Relaxed structures from a DFT study of these cases:
- SiH3(NSi2H6) adsorbed on methylated amorphous SiO2 (a model of SiOCH), with 2.8 Si-CH3 and 1.4 OH per nm²
- the reaction O-H* + SiH3(NSi2H6) → O-SiH3* + disilazane on methylated amorphous SiO2 (a model of SiOCH), with 2.8 Si-CH3 and 1.4 OH per nm²
- the reaction O-H* + SiH3(NSi2H6) → O-SiH2(NSi2H6)* + H2 on methylated amorphous SiO2 (a model of SiOCH), with 2.8 Si-CH3 and 1.4 OH per nm²

They can include metastable forms and reference structures, such as a clean host or a free molecule. Learned potentials proposed many of the starting structures, and made any amorphous part.

A slab (C4H29NO56Si32), relaxed in r2SCAN+rVV10 with the first 34 atoms held:
122
Lattice="12.0481 0 0 -0.1842 12.0409 0 0 0 30" pbc="T T F"
H 6.495 8.504 6
H 1.397 2.37 6.221
H 5.891 4.253 6.189
H 11.44 11.547 6.236
O 0.269 11.59 6.618
O 0.771 2.226 6.933
O 8.161 3.645 7.092
H 10.634 4.226 7.212
Si 6.606 3.958 7.436
Si 6.571 8.685 7.449
Si 0.771 0.764 7.654
O 7.192 10.182 7.744
H 2.94 4.14 7.884
Si 9.444 3.98 8.027
O 5.941 2.668 8.148
O 7.549 7.546 8.092
O 5.076 8.57 8.086
O 2.237 0.405 8.21
O 6.488 5.182 8.481
O 9.145 0.083 8.704
O 11.695 0.874 8.784
O 9.067 5.368 8.81
O 3.884 10.753 8.875
O 9.703 2.679 8.951
Si 7.654 6.183 8.968
Si 7.948 10.878 9
Si 3.326 0.06 9.346
Si 10.2 1.178 9.301
Si 4.285 9.267 9.312
O 8.806 9.659 9.647
O 2.968 8.441 9.835
O 6.863 11.426 10.101
O 5.329 9.28 10.562
O 2.308 11.819 10.685
Si 3.013 4.301 9.33
O 3.009 5.895 9.475
O 4.473 1.163 9.662
Si 5.366 2.515 9.671
O 4.378 3.743 9.991
O 1.791 3.604 10.14
O 7.303 6.469 10.514
Si 2.847 7.026 10.586
O 6.535 2.63 10.812
O 10.329 1.09 10.903
Si 9.202 9.483 11.213
O 1.408 6.792 11.305
O 10.68 10.032 11.479
O 11.726 3.267 11.551
O 4.132 7.037 11.589
Si 1.297 3.319 11.657
O 9.017 7.97 11.721
Si 7.094 11.471 11.714
Si 10.467 2.333 11.931
O 9.042 3.157 11.871
Si 4.966 8.406 11.92
Si 7.579 2.416 12.038
Si 7.67 7.095 11.951
Si 2.008 0.298 12.129
O 7.935 0.851 12.06
O 8.179 10.357 12.098
O 1.968 1.931 12.194
O 0.319 11.835 12.338
O 6.407 7.972 12.518
O 1.709 4.572 12.637
O 5.866 11.271 12.745
Si 1.171 6.118 12.771
Si 11.439 10.604 12.783
O 3.971 9.258 12.865
O 7.99 5.962 13.03
O 0.281 9.352 13.277
O 2.741 11.633 13.265
O 10.761 1.81 13.418
O 11.72 6.098 13.393
O 7.077 2.761 13.541
H 9.226 3.904 13.757
O 1.942 7.177 13.75
O 10.422 11.239 13.894
Si 3.354 10.29 13.957
H 3.98 2.711 14.304
Si 1.137 8.483 14.348
Si 5.969 11.251 14.411
Si 10.317 0.697 14.509
O 9.164 4.296 14.638
Si 8.495 5.788 14.572
H 7.053 9.118 14.721
H 8.278 10.378 14.719
O 8.775 1.012 14.843
O 6.222 0.734 14.931
Si 7.378 1.87 14.914
H 1.644 2.752 14.932
O 9.702 6.837 14.926
O 2.259 9.515 14.88
O 4.533 10.719 14.948
Si 11.289 6.493 14.956
C 7.274 10.133 15.053
Si 3.003 3.223 15.296
H 3.04 4.71 15.306
H 6.216 5.514 15.427
O 0.06 7.866 15.382
C 7.102 6.072 15.733
H 6.844 7.133 15.737
H 11.441 4.19 15.828
H 12.037 0.547 15.946
O 11.141 0.885 15.888
H 7.25 10.15 16.146
H 2.541 0.351 16.22
C 11.76 5.179 16.153
H 0.795 5.179 16.293
C 7.234 2.784 16.493
H 6.362 3.438 16.495
H 8.12 3.371 16.722
H 7.354 5.791 16.755
N 3.392 2.708 16.91
H 11.309 5.383 17.127
Si 3.256 1.032 17.335
H 7.09 2.04 17.28
H 4.572 0.387 17.544
H 4.756 4.853 17.669
Si 3.732 3.884 18.135
H 2.521 4.653 18.518
H 2.454 0.882 18.576
H 4.245 3.166 19.328

A slab (C4H29NO56Si32), relaxed in r2SCAN+rVV10 with the first 34 atoms held:
122
Lattice="12.0481 0 0 -0.1842 12.0409 0 0 0 30" pbc="T T F"
H 6.495 8.504 6
H 1.397 2.37 6.221
H 5.891 4.253 6.189
H 11.44 11.547 6.236
O 0.269 11.59 6.618
O 0.771 2.226 6.933
O 8.161 3.645 7.092
H 10.634 4.226 7.212
Si 6.606 3.958 7.436
Si 6.571 8.685 7.449
Si 0.771 0.764 7.654
O 7.192 10.182 7.744
H 2.94 4.14 7.884
Si 9.444 3.98 8.027
O 5.941 2.668 8.148
O 7.549 7.546 8.092
O 5.076 8.57 8.086
O 2.237 0.405 8.21
O 6.488 5.182 8.481
O 9.145 0.083 8.704
O 11.695 0.874 8.784
O 9.067 5.368 8.81
O 3.884 10.753 8.875
O 9.703 2.679 8.951
Si 7.654 6.183 8.968
Si 7.948 10.878 9
Si 3.326 0.06 9.346
Si 10.2 1.178 9.301
Si 4.285 9.267 9.312
O 8.806 9.659 9.647
O 2.968 8.441 9.835
O 6.863 11.426 10.101
O 5.329 9.28 10.562
O 2.308 11.819 10.685
Si 3.014 4.301 9.329
O 3.011 5.895 9.475
O 4.473 1.164 9.662
Si 5.366 2.515 9.671
O 4.379 3.743 9.991
O 1.791 3.606 10.139
O 7.303 6.468 10.514
Si 2.846 7.026 10.586
O 6.533 2.628 10.814
O 10.33 1.09 10.903
Si 9.2 9.483 11.213
O 1.407 6.792 11.304
O 11.725 3.269 11.549
O 10.677 10.035 11.48
O 4.132 7.036 11.589
Si 1.296 3.32 11.656
O 9.017 7.969 11.72
Si 7.093 11.471 11.715
Si 10.466 2.335 11.93
O 9.041 3.158 11.869
Si 4.966 8.405 11.92
Si 7.58 2.415 12.04
Si 7.671 7.093 11.95
Si 2.007 0.299 12.128
O 7.937 0.849 12.063
O 8.176 10.354 12.098
O 1.967 1.932 12.192
O 0.318 11.838 12.338
O 6.407 7.969 12.517
O 1.706 4.573 12.638
O 5.864 11.274 12.744
Si 1.168 6.119 12.77
Si 11.436 10.607 12.783
O 3.973 9.258 12.865
O 7.993 5.959 13.028
O 0.28 9.355 13.277
O 2.739 11.633 13.263
O 10.759 1.815 13.417
O 11.717 6.101 13.392
O 7.081 2.759 13.544
O 1.939 7.178 13.749
H 9.226 3.9 13.77
O 10.421 11.243 13.896
Si 3.353 10.29 13.955
H 3.964 2.713 14.302
Si 1.135 8.484 14.347
Si 5.968 11.25 14.41
Si 10.322 0.702 14.511
O 9.163 4.3 14.647
Si 8.493 5.791 14.572
H 7.082 9.123 14.66
H 8.281 10.403 14.76
O 6.228 0.73 14.935
O 8.781 1.018 14.855
Si 7.381 1.87 14.918
H 1.623 2.777 14.91
O 9.699 6.84 14.926
O 2.258 9.516 14.879
O 4.531 10.721 14.947
Si 11.287 6.495 14.956
C 7.27 10.125 15.047
Si 2.985 3.217 15.298
H 3.045 4.702 15.343
H 6.216 5.501 15.419
O 0.055 7.87 15.38
C 7.091 6.079 15.721
H 6.817 7.135 15.7
H 11.471 4.188 15.811
H 0.001 0.542 15.936
O 11.156 0.889 15.884
H 2.437 0.343 16.137
H 7.207 10.092 16.137
C 11.758 5.181 16.153
H 0.789 5.206 16.32
C 7.226 2.789 16.494
H 6.356 3.445 16.486
H 8.11 3.373 16.729
H 7.337 5.822 16.752
N 3.345 2.654 16.903
H 11.277 5.364 17.117
Si 3.13 0.978 17.293
H 7.07 2.048 17.283
H 4.411 0.28 17.547
H 4.734 4.759 17.725
Si 3.702 3.787 18.163
H 2.267 0.835 18.494
H 2.499 4.556 18.577
H 4.209 3.024 19.332

A slab (C4H29NO56Si32), relaxed in r2SCAN+rVV10 with the first 34 atoms held:
122
Lattice="12.0481 0 0 -0.1842 12.0409 0 0 0 30" pbc="T T F"
H 6.495 8.504 6
H 1.397 2.37 6.221
H 5.891 4.253 6.189
H 11.44 11.547 6.236
O 0.269 11.59 6.618
O 0.771 2.226 6.933
O 8.161 3.645 7.092
H 10.634 4.226 7.212
Si 6.606 3.958 7.436
Si 6.571 8.685 7.449
Si 0.771 0.764 7.654
O 7.192 10.182 7.744
H 2.94 4.14 7.884
Si 9.444 3.98 8.027
O 5.941 2.668 8.148
O 7.549 7.546 8.092
O 5.076 8.57 8.086
O 2.237 0.405 8.21
O 6.488 5.182 8.481
O 9.145 0.083 8.704
O 11.695 0.874 8.784
O 9.067 5.368 8.81
O 3.884 10.753 8.875
O 9.703 2.679 8.951
Si 7.654 6.183 8.968
Si 7.948 10.878 9
Si 3.326 0.06 9.346
Si 10.2 1.178 9.301
Si 4.285 9.267 9.312
O 8.806 9.659 9.647
O 2.968 8.441 9.835
O 6.863 11.426 10.101
O 5.329 9.28 10.562
O 2.308 11.819 10.685
Si 3.01 4.299 9.331
O 3.011 5.894 9.464
O 4.474 1.163 9.663
Si 5.365 2.516 9.669
O 4.377 3.743 9.99
O 1.794 3.607 10.153
O 7.307 6.468 10.515
Si 2.851 7.022 10.578
O 6.54 2.639 10.801
O 10.323 1.086 10.905
Si 9.202 9.487 11.214
O 1.41 6.79 11.289
O 10.677 10.042 11.482
O 11.729 3.248 11.558
O 4.139 7.027 11.578
Si 1.3 3.316 11.671
O 9.019 7.974 11.722
Si 7.089 11.468 11.714
Si 10.468 2.32 11.943
O 9.043 3.149 11.887
Si 4.969 8.398 11.915
Si 7.572 2.418 12.035
Si 7.675 7.095 11.951
Si 2.01 0.298 12.132
O 7.921 0.852 12.054
O 8.178 10.359 12.098
O 1.982 1.932 12.207
O 0.319 11.841 12.339
O 6.408 7.967 12.518
O 1.686 4.574 12.649
O 5.86 11.258 12.741
Si 1.156 6.122 12.753
Si 11.436 10.613 12.788
O 3.966 9.244 12.855
O 8 5.962 13.03
O 11.693 6.133 13.348
O 0.28 9.359 13.276
O 2.739 11.62 13.265
O 10.766 1.799 13.432
O 7.043 2.766 13.528
H 9.212 3.886 13.74
O 1.928 7.171 13.743
Si 3.355 10.274 13.948
O 10.425 11.24 13.907
Si 1.129 8.48 14.342
Si 5.962 11.245 14.406
Si 10.287 0.694 14.518
O 9.158 4.274 14.624
Si 8.494 5.768 14.572
H 7.064 9.123 14.714
H 8.279 10.392 14.732
O 8.729 1 14.786
O 6.189 0.732 14.917
Si 7.347 1.866 14.894
Si 11.293 6.486 14.928
O 2.259 9.503 14.874
O 4.533 10.693 14.943
O 9.701 6.806 14.95
H 1.61 2.099 15.109
C 7.274 10.138 15.055
H 6.228 5.443 15.43
O 0.049 7.861 15.373
C 7.088 6.046 15.72
H 6.79 7.096 15.676
H 11.401 4.178 15.777
O 11.006 0.891 15.945
H 3.653 1.104 15.954
H 0.876 5.054 16.03
H 11.922 0.649 16.127
C 11.835 5.139 16.054
H 7.238 10.147 16.147
Si 2.423 1.834 16.327
C 7.221 2.761 16.489
H 6.303 3.347 16.549
H 8.073 3.405 16.684
H 7.345 5.817 16.755
H 2.765 3.145 16.938
H 11.549 5.364 17.084
H 0.641 10.375 17.188
H 7.174 1.997 17.269
H 3.009 10.895 17.365
N 1.508 0.888 17.471
Si 1.653 11.252 17.83
H 0.008 2.978 18.042
Si 0.527 1.733 18.649
H 11.458 0.855 19.069
H 1.55 11.072 19.302
H 1.337 2.079 19.845

A slab (C4H29NO56Si32), relaxed in r2SCAN+rVV10 with the first 34 atoms held:
122
Lattice="12.0481 0 0 -0.1842 12.0409 0 0 0 30" pbc="T T F"
H 6.495 8.504 6
H 1.397 2.37 6.221
H 5.891 4.253 6.189
H 11.44 11.547 6.236
O 0.269 11.59 6.618
O 0.771 2.226 6.933
O 8.161 3.645 7.092
H 10.634 4.226 7.212
Si 6.606 3.958 7.436
Si 6.571 8.685 7.449
Si 0.771 0.764 7.654
O 7.192 10.182 7.744
H 2.94 4.14 7.884
Si 9.444 3.98 8.027
O 5.941 2.668 8.148
O 7.549 7.546 8.092
O 5.076 8.57 8.086
O 2.237 0.405 8.21
O 6.488 5.182 8.481
O 9.145 0.083 8.704
O 11.695 0.874 8.784
O 9.067 5.368 8.81
O 3.884 10.753 8.875
O 9.703 2.679 8.951
Si 7.654 6.183 8.968
Si 7.948 10.878 9
Si 3.326 0.06 9.346
Si 10.2 1.178 9.301
Si 4.285 9.267 9.312
O 8.806 9.659 9.647
O 2.968 8.441 9.835
O 6.863 11.426 10.101
O 5.329 9.28 10.562
O 2.308 11.819 10.685
Si 3.016 4.296 9.329
O 3.01 5.891 9.466
O 4.472 1.164 9.661
Si 5.366 2.515 9.669
O 4.385 3.747 9.99
O 1.804 3.591 10.145
O 7.308 6.46 10.517
Si 2.847 7.022 10.577
O 6.536 2.626 10.807
O 10.327 1.092 10.904
Si 9.197 9.484 11.216
O 1.403 6.79 11.284
O 11.726 3.269 11.53
O 10.67 10.034 11.501
O 4.132 7.03 11.582
Si 1.298 3.311 11.66
O 9.018 7.968 11.719
Si 7.089 11.471 11.714
Si 10.467 2.343 11.922
O 9.037 3.161 11.869
Si 4.969 8.398 11.916
Si 7.578 2.412 12.034
Si 7.675 7.09 11.952
Si 2.002 0.289 12.134
O 7.939 0.848 12.055
O 8.164 10.347 12.099
O 1.959 1.923 12.211
O 0.313 11.824 12.339
O 6.407 7.959 12.515
O 1.691 4.571 12.634
Si 1.157 6.114 12.745
O 5.857 11.285 12.743
Si 11.422 10.612 12.808
O 3.982 9.247 12.867
O 8.007 5.968 13.041
O 0.244 9.352 13.325
O 2.733 11.608 13.259
O 10.768 1.837 13.412
O 11.699 6.113 13.355
O 7.063 2.755 13.533
H 9.206 3.888 13.748
O 1.927 7.167 13.731
O 10.398 11.261 13.904
Si 3.355 10.275 13.955
Si 1.134 8.467 14.351
Si 5.958 11.252 14.408
Si 10.323 0.733 14.503
O 9.154 4.275 14.633
Si 8.502 5.774 14.581
H 7.065 9.119 14.624
H 8.27 10.394 14.748
O 8.764 1.012 14.819
O 6.22 0.728 14.943
Si 7.37 1.867 14.906
Si 11.309 6.445 14.939
O 2.274 9.479 14.876
O 4.526 10.715 14.95
O 9.724 6.796 14.968
C 7.258 10.114 15.028
H 6.219 5.524 15.438
O 0.079 7.815 15.399
C 7.109 6.078 15.738
H 6.863 7.142 15.727
O 11.243 0.996 15.8
H 11.432 4.125 15.758
H 0.886 5.02 16.057
C 11.843 5.088 16.057
H 7.191 10.061 16.118
H 0.236 10.357 16.336
C 7.229 2.786 16.487
H 6.345 3.422 16.501
H 11.107 0.475 16.608
H 10.014 9.471 16.634
H 8.107 3.388 16.705
H 7.362 5.808 16.764
H 11.53 5.296 17.083
H 7.107 2.04 17.276
Si 11.255 9.927 17.302
H 8.33 11.853 17.462
H 11.789 8.868 18.191
N 10.811 11.354 18.233
H 1.308 11.639 18.716
Si 9.143 11.583 18.671
H 0.109 1.582 18.959
Si 0.181 0.117 19.171
H 8.588 10.388 19.356
H 9.256 0.708 19.587
H -0.168 11.88 20.62

A slab (C4H29NO56Si32), relaxed in r2SCAN+rVV10 with the first 34 atoms held:
122
Lattice="12.0481 0 0 -0.1842 12.0409 0 0 0 30" pbc="T T F"
H 6.495 8.504 6
H 1.397 2.37 6.221
H 5.891 4.253 6.189
H 11.44 11.547 6.236
O 0.269 11.59 6.618
O 0.771 2.226 6.933
O 8.161 3.645 7.092
H 10.634 4.226 7.212
Si 6.606 3.958 7.436
Si 6.571 8.685 7.449
Si 0.771 0.764 7.654
O 7.192 10.182 7.744
H 2.94 4.14 7.884
Si 9.444 3.98 8.027
O 5.941 2.668 8.148
O 7.549 7.546 8.092
O 5.076 8.57 8.086
O 2.237 0.405 8.21
O 6.488 5.182 8.481
O 9.145 0.083 8.704
O 11.695 0.874 8.784
O 9.067 5.368 8.81
O 3.884 10.753 8.875
O 9.703 2.679 8.951
Si 7.654 6.183 8.968
Si 7.948 10.878 9
Si 3.326 0.06 9.346
Si 10.2 1.178 9.301
Si 4.285 9.267 9.312
O 8.806 9.659 9.647
O 2.968 8.441 9.835
O 6.863 11.426 10.101
O 5.329 9.28 10.562
O 2.308 11.819 10.685
Si 3.015 4.298 9.329
O 3.017 5.894 9.46
O 4.473 1.163 9.66
Si 5.363 2.515 9.667
O 4.381 3.745 9.99
O 1.8 3.6 10.147
O 7.31 6.46 10.517
Si 2.852 7.021 10.574
O 6.536 2.626 10.801
O 10.32 1.089 10.904
Si 9.199 9.486 11.217
O 1.406 6.786 11.275
O 11.726 3.261 11.535
O 10.671 10.037 11.509
O 4.137 7.028 11.577
Si 1.298 3.313 11.663
O 9.02 7.971 11.72
Si 7.087 11.472 11.714
Si 10.46 2.342 11.919
O 9.033 3.163 11.859
Si 4.973 8.395 11.916
Si 7.573 2.419 12.03
Si 7.68 7.087 11.952
Si 2 0.289 12.133
O 7.927 0.853 12.07
O 8.168 10.354 12.099
O 1.965 1.925 12.207
O 0.307 11.836 12.342
O 6.412 7.957 12.516
O 1.683 4.572 12.64
Si 1.152 6.12 12.738
O 5.853 11.272 12.735
Si 11.424 10.618 12.814
O 3.988 9.239 12.874
O 8.015 5.959 13.035
O 2.728 11.592 13.248
O 11.689 6.125 13.335
O 0.252 9.366 13.334
O 10.742 1.839 13.416
O 7.056 2.783 13.524
O 1.921 7.171 13.725
H 9.203 3.876 13.759
O 10.398 11.27 13.911
Si 3.351 10.267 13.955
Si 1.129 8.467 14.362
Si 5.951 11.265 14.4
Si 10.293 0.727 14.502
O 9.148 4.264 14.643
Si 8.497 5.766 14.58
H 7.06 9.143 14.702
H 8.268 10.419 14.747
O 8.752 1.06 14.846
O 6.198 0.752 14.904
Si 7.342 1.896 14.9
Si 11.307 6.45 14.924
O 2.282 9.468 14.885
O 4.519 10.731 14.944
O 9.719 6.784 14.967
C 7.259 10.157 15.054
H 2.017 1.42 15.168
H 6.219 5.482 15.427
O 0.074 7.807 15.396
H 11.522 4.103 15.58
C 7.09 6.068 15.72
H 6.814 7.124 15.674
O 11.204 0.854 15.839
C 11.851 5.055 15.996
H 0.894 5.048 16.068
H 7.209 10.158 16.146
H 0.11 10.497 16.262
H 11.09 1.64 16.379
C 7.159 2.795 16.488
H 6.232 3.367 16.515
Si 2.319 1.405 16.619
H 7.992 3.454 16.714
H 3.624 2.073 16.847
H 7.336 5.837 16.757
H 11.455 5.151 17.009
H 7.089 2.032 17.269
H 1.263 2.203 17.304
N 2.205 11.846 17.278
Si 0.775 10.881 17.524
H 4.996 0.022 17.604
H 3.898 9.814 17.599
Si 3.66 11.219 18
H 1.216 9.651 18.232
H 11.842 11.6 18.377
H 3.553 11.246 19.485

A slab (C4H29NO56Si32), relaxed in r2SCAN+rVV10 with the first 34 atoms held:
122
Lattice="12.0481 0 0 -0.1842 12.0409 0 0 0 30" pbc="T T F"
H 6.495 8.504 6
H 1.397 2.37 6.221
H 5.891 4.253 6.189
H 11.44 11.547 6.236
O 0.269 11.59 6.618
O 0.771 2.226 6.933
O 8.161 3.645 7.092
H 10.634 4.226 7.212
Si 6.606 3.958 7.436
Si 6.571 8.685 7.449
Si 0.771 0.764 7.654
O 7.192 10.182 7.744
H 2.94 4.14 7.884
Si 9.444 3.98 8.027
O 5.941 2.668 8.148
O 7.549 7.546 8.092
O 5.076 8.57 8.086
O 2.237 0.405 8.21
O 6.488 5.182 8.481
O 9.145 0.083 8.704
O 11.695 0.874 8.784
O 9.067 5.368 8.81
O 3.884 10.753 8.875
O 9.703 2.679 8.951
Si 7.654 6.183 8.968
Si 7.948 10.878 9
Si 3.326 0.06 9.346
Si 10.2 1.178 9.301
Si 4.285 9.267 9.312
O 8.806 9.659 9.647
O 2.968 8.441 9.835
O 6.863 11.426 10.101
O 5.329 9.28 10.562
O 2.308 11.819 10.685
Si 3.016 4.297 9.329
O 3.009 5.892 9.465
O 4.472 1.164 9.662
Si 5.366 2.515 9.669
O 4.385 3.747 9.99
O 1.805 3.592 10.145
O 7.308 6.459 10.517
Si 2.847 7.022 10.577
O 6.537 2.627 10.805
O 10.326 1.092 10.904
Si 9.196 9.485 11.216
O 1.402 6.791 11.282
O 11.726 3.269 11.528
O 10.669 10.036 11.5
O 4.132 7.029 11.581
Si 1.298 3.311 11.66
O 9.018 7.969 11.718
Si 7.088 11.471 11.715
Si 10.468 2.342 11.923
O 9.038 3.159 11.873
Si 4.969 8.397 11.915
Si 7.577 2.412 12.034
Si 7.677 7.089 11.951
Si 2.002 0.289 12.133
O 7.938 0.848 12.055
O 8.162 10.347 12.099
O 1.959 1.924 12.21
O 0.314 11.823 12.34
O 6.407 7.957 12.515
O 1.689 4.571 12.634
Si 1.155 6.115 12.743
O 5.856 11.284 12.743
Si 11.42 10.613 12.809
O 3.982 9.247 12.865
O 8.013 5.967 13.038
O 0.24 9.352 13.328
O 2.734 11.608 13.259
O 10.775 1.839 13.413
O 11.697 6.114 13.353
O 7.057 2.755 13.531
H 9.206 3.885 13.748
O 1.925 7.168 13.729
O 10.396 11.265 13.904
Si 3.354 10.275 13.955
Si 1.133 8.468 14.351
Si 5.958 11.249 14.408
Si 10.323 0.737 14.504
O 9.153 4.272 14.632
Si 8.502 5.771 14.58
H 7.097 9.127 14.578
O 8.764 1.023 14.813
H 8.273 10.419 14.787
O 6.222 0.724 14.944
Si 7.367 1.87 14.905
Si 11.311 6.443 14.939
O 2.273 9.48 14.875
O 4.527 10.712 14.949
O 9.724 6.79 14.971
C 7.258 10.109 15.025
H 6.225 5.493 15.433
O 0.078 7.814 15.4
C 7.099 6.076 15.725
H 6.826 7.133 15.678
O 11.236 0.993 15.807
H 11.425 4.124 15.765
H 0.892 5.005 16.028
C 11.85 5.084 16.052
H 7.157 10.015 16.108
H 0.228 10.359 16.344
C 7.219 2.788 16.487
H 6.321 3.405 16.505
H 11.089 0.468 16.61
H 10.013 9.442 16.601
H 8.085 3.408 16.702
H 7.347 5.843 16.761
H 11.562 5.298 17.084
H 7.116 2.039 17.276
Si 11.237 9.91 17.291
H 8.299 11.882 17.406
H 11.771 8.855 18.185
N 10.756 11.324 18.223
Si 9.071 11.522 18.618
H 1.235 11.664 18.76
H -0.022 1.562 19.028
Si 0.086 0.094 19.204
H 8.498 10.277 19.19
H 9.147 0.575 19.615
H 11.77 11.816 20.643

A slab (C4H22O56Si30), relaxed in r2SCAN+rVV10 with the first 34 atoms held:
112
Lattice="12.0481 0 0 -0.1842 12.0409 0 0 0 30" pbc="T T F"
H 6.495 8.504 6
H 1.397 2.37 6.221
H 5.891 4.253 6.189
H 11.44 11.547 6.236
O 0.269 11.59 6.618
O 0.771 2.226 6.933
O 8.161 3.645 7.092
H 10.634 4.226 7.212
Si 6.606 3.958 7.436
Si 6.571 8.685 7.449
Si 0.771 0.764 7.654
O 7.192 10.182 7.744
H 2.94 4.14 7.884
Si 9.444 3.98 8.027
O 5.941 2.668 8.148
O 7.549 7.546 8.092
O 5.076 8.57 8.086
O 2.237 0.405 8.21
O 6.488 5.182 8.481
O 9.145 0.083 8.704
O 11.695 0.874 8.784
O 9.067 5.368 8.81
O 3.884 10.753 8.875
O 9.703 2.679 8.951
Si 7.654 6.183 8.968
Si 7.948 10.878 9
Si 3.326 0.06 9.346
Si 10.2 1.178 9.301
Si 4.285 9.267 9.312
O 8.806 9.659 9.647
O 2.968 8.441 9.835
O 6.863 11.426 10.101
O 5.329 9.28 10.562
O 2.308 11.819 10.685
Si 3.014 4.297 9.331
O 3.008 5.892 9.469
O 4.472 1.164 9.662
Si 5.366 2.515 9.669
O 4.384 3.746 9.99
O 1.803 3.593 10.151
O 7.31 6.463 10.517
Si 2.849 7.023 10.58
O 6.537 2.628 10.807
O 10.327 1.088 10.904
Si 9.204 9.483 11.212
O 1.407 6.793 11.29
O 11.729 3.261 11.545
O 10.682 10.034 11.48
O 4.138 7.03 11.579
Si 1.302 3.314 11.668
O 9.024 7.97 11.718
Si 7.093 11.467 11.715
Si 10.468 2.336 11.926
O 9.04 3.156 11.87
Si 4.972 8.398 11.917
Si 7.577 2.413 12.035
Si 7.681 7.092 11.952
Si 2.011 0.292 12.135
O 7.934 0.848 12.061
O 8.179 10.354 12.096
O 1.967 1.926 12.217
O 0.322 11.828 12.351
O 6.413 7.963 12.515
O 1.692 4.574 12.641
O 5.864 11.267 12.744
Si 1.16 6.121 12.754
Si 11.433 10.603 12.79
O 3.982 9.242 12.871
O 8.012 5.966 13.035
O 0.259 9.349 13.306
O 2.751 11.612 13.252
O 10.76 1.819 13.417
O 11.702 6.12 13.361
O 7.066 2.762 13.534
H 9.212 3.889 13.74
O 1.933 7.173 13.74
O 10.401 11.244 13.887
Si 3.359 10.276 13.957
Si 1.134 8.473 14.356
Si 5.963 11.25 14.411
Si 10.303 0.704 14.494
O 9.163 4.273 14.626
Si 8.505 5.77 14.578
H 7.065 9.121 14.702
H 8.278 10.392 14.727
O 8.762 1.016 14.83
O 6.215 0.732 14.927
Si 7.365 1.872 14.907
Si 11.309 6.466 14.944
O 2.266 9.498 14.878
O 9.718 6.797 14.966
O 4.533 10.71 14.952
C 7.274 10.134 15.05
H 6.231 5.464 15.428
O 0.07 7.836 15.395
H 1.657 0.568 15.744
C 7.098 6.055 15.723
H 6.813 7.109 15.686
O 11.169 0.879 15.838
H 11.431 4.146 15.75
H 0.886 5.037 16.059
C 11.844 5.105 16.059
H 7.24 10.135 16.142
C 7.227 2.776 16.496
H 6.312 3.365 16.544
Si 0.456 0.251 16.556
H 8.08 3.417 16.695
H 0.125 10.822 16.676
H 7.349 5.818 16.757
H 11.529 5.303 17.086
H 7.169 2.017 17.28
H 0.581 0.861 17.897

A molecule (H7NSi2), relaxed in r2SCAN+rVV10:
10
H7NSi2
H -0.178 0.39 -1.58
Si -0.13 1.477 0.493
N -0.069 0.149 -0.604
Si 0.154 -1.529 -0.28
H 0.093 0.936 1.853
H 0.913 2.49 0.186
H -1.442 2.173 0.45
H 0.241 -1.687 1.189
H -0.977 -2.341 -0.8
H 1.394 -2.057 -0.906

A slab (C4H22O56Si30), relaxed in r2SCAN+rVV10 with the first 34 atoms held:
112
Lattice="12.0481 0 0 -0.1842 12.0409 0 0 0 30" pbc="T T F"
H 6.495 8.504 6
H 1.397 2.37 6.221
H 5.891 4.253 6.189
H 11.44 11.547 6.236
O 0.269 11.59 6.618
O 0.771 2.226 6.933
O 8.161 3.645 7.092
H 10.634 4.226 7.212
Si 6.606 3.958 7.436
Si 6.571 8.685 7.449
Si 0.771 0.764 7.654
O 7.192 10.182 7.744
H 2.94 4.14 7.884
Si 9.444 3.98 8.027
O 5.941 2.668 8.148
O 7.549 7.546 8.092
O 5.076 8.57 8.086
O 2.237 0.405 8.21
O 6.488 5.182 8.481
O 9.145 0.083 8.704
O 11.695 0.874 8.784
O 9.067 5.368 8.81
O 3.884 10.753 8.875
O 9.703 2.679 8.951
Si 7.654 6.183 8.968
Si 7.948 10.878 9
Si 3.326 0.06 9.346
Si 10.2 1.178 9.301
Si 4.285 9.267 9.312
O 8.806 9.659 9.647
O 2.968 8.441 9.835
O 6.863 11.426 10.101
O 5.329 9.28 10.562
O 2.308 11.819 10.685
Si 3.016 4.299 9.33
O 3.016 5.894 9.468
O 4.473 1.163 9.661
Si 5.366 2.514 9.67
O 4.384 3.745 9.99
O 1.801 3.601 10.148
O 7.308 6.464 10.516
Si 2.85 7.024 10.581
O 6.534 2.624 10.812
O 10.327 1.088 10.903
Si 9.203 9.482 11.212
O 1.408 6.79 11.289
O 11.728 3.264 11.541
O 10.681 10.031 11.48
O 4.135 7.034 11.585
Si 1.3 3.317 11.665
O 9.021 7.969 11.719
Si 7.094 11.468 11.715
Si 10.466 2.338 11.921
O 9.039 3.159 11.862
Si 4.969 8.403 11.919
Si 7.579 2.411 12.036
Si 7.675 7.093 11.952
Si 2.008 0.295 12.133
O 7.939 0.847 12.061
O 8.177 10.352 12.096
O 1.968 1.929 12.208
O 0.317 11.834 12.345
O 6.41 7.967 12.516
O 1.689 4.574 12.643
O 5.865 11.271 12.745
Si 1.158 6.121 12.753
Si 11.434 10.604 12.787
O 3.979 9.252 12.869
O 8.001 5.966 13.037
O 0.269 9.353 13.294
O 2.738 11.618 13.262
O 10.754 1.821 13.411
O 11.699 6.123 13.357
O 7.082 2.755 13.542
H 9.204 3.891 13.737
O 1.932 7.171 13.739
O 10.401 11.241 13.883
Si 3.354 10.281 13.959
Si 1.135 8.476 14.351
Si 5.964 11.249 14.412
Si 10.315 0.701 14.492
O 9.168 4.278 14.621
Si 8.502 5.773 14.577
H 7.045 9.112 14.715
H 8.273 10.371 14.714
O 8.776 1.001 14.849
O 6.225 0.73 14.933
Si 7.381 1.863 14.914
Si 11.303 6.476 14.938
O 2.266 9.496 14.88
O 9.713 6.805 14.959
C 7.269 10.126 15.05
O 4.529 10.719 14.951
H 1.449 1.879 15.237
H 6.228 5.479 15.438
O 0.066 7.845 15.387
C 7.106 6.054 15.735
H 6.836 7.112 15.72
O 11.21 0.886 15.815
H 11.385 4.168 15.766
H 0.873 5.018 16.033
C 11.833 5.116 16.059
H 7.247 10.141 16.142
Si 0.723 1.101 16.273
H 1.192 11.824 16.448
C 7.244 2.772 16.499
H 6.34 3.38 16.536
H 8.107 3.4 16.701
H 7.365 5.795 16.761
H 11.548 5.333 17.09
H 7.166 2.019 17.286
H 0.728 1.843 17.553
